Relaxed structures from a DFT study of rutile TiO2 with 2 Y for Ti and 1 O vacancy in 8 formula units; lowest arrangement found, (110) film clamped to the lattice of RuO2

They can include metastable forms, forms that only their symmetry keeps from distorting, and reference structures, such as a clean host or a free molecule. Many lattices were held, and may come from another functional. Learned potentials proposed many of the starting structures, and made any amorphous part.

A crystal, started in the rutile structure (Ti6Y2O15), relaxed in PBEsol while clamped as a (110) film:
{"group": "Cm", "cell": {"a": 9.369, "b": 12.4, "c": 5.97, "beta": 126.92}, "sites": [["O", "2a", 0.0956, 0, 0.2669], ["O", "2a", 0.4245, 0.5, 0.7022], ["O", "2a", 0.4308, 0, 0.7374], ["O", "4b", 0.1041, 0.2445, 0.3328], ["O", "4b", 0.1908, 0.1056, 0.7562], ["O", "4b", 0.1993, 0.3919, 0.7314], ["O", "4b", 0.2575, 0.3897, 0.2068], ["O", "4b", 0.3124, 0.1118, 0.2557], ["O", "4b", 0.4265, 0.2459, 0.7485], ["Ti", "2a", 0.1654, 0.5, 0.924], ["Ti", "2a", 0.1753, 0, 0.9886], ["Ti", "4b", 0.2399, 0.1202, 0.4958], ["Ti", "4b", 0.2943, 0.3604, 0.5451], ["Y", "4b", 0.3121, 0.2491, 0.0269]]}

A crystal, started in the rutile structure (Ti6Y2O15), relaxed in r2SCAN+rVV10 while clamped as a (110) film:
{"group": "Cm", "cell": {"a": 9.221, "b": 12.447, "c": 5.981, "beta": 127.12}, "sites": [["O", "2a", 0.0913, 0, 0.2645], ["O", "2a", 0.4235, 0.5, 0.7026], ["O", "2a", 0.4313, 0, 0.7389], ["O", "4b", 0.1038, 0.2438, 0.3331], ["O", "4b", 0.1884, 0.1055, 0.7531], ["O", "4b", 0.1983, 0.3915, 0.7307], ["O", "4b", 0.2587, 0.3904, 0.2098], ["O", "4b", 0.3147, 0.1109, 0.2572], ["O", "4b", 0.4328, 0.2461, 0.7508], ["Ti", "2a", 0.1703, 0.5, 0.9277], ["Ti", "2a", 0.1769, 0, 0.9888], ["Ti", "4b", 0.2399, 0.1195, 0.4954], ["Ti", "4b", 0.296, 0.3601, 0.5461], ["Y", "4b", 0.3034, 0.249, 0.0213]]}

A crystal, started in the rutile structure (Ti6Y2O15), relaxed in LDA while clamped as a (110) film:
{"group": "Cm", "cell": {"a": 9.075, "b": 12.33, "c": 5.947, "beta": 127.38}, "sites": [["O", "2a", 0.0891, 0, 0.2591], ["O", "2a", 0.4202, 0.5, 0.6982], ["O", "2a", 0.4297, 0, 0.7368], ["O", "4b", 0.1038, 0.2455, 0.3332], ["O", "4b", 0.1834, 0.1052, 0.7492], ["O", "4b", 0.2002, 0.3917, 0.7315], ["O", "4b", 0.2615, 0.39, 0.2108], ["O", "4b", 0.3152, 0.1115, 0.2579], ["O", "4b", 0.4347, 0.2432, 0.7561], ["Ti", "2a", 0.1735, 0.5, 0.9305], ["Ti", "2a", 0.176, 0, 0.9934], ["Ti", "4b", 0.24, 0.1197, 0.4971], ["Ti", "4b", 0.2989, 0.359, 0.5472], ["Y", "4b", 0.3007, 0.2487, 0.0167]]}
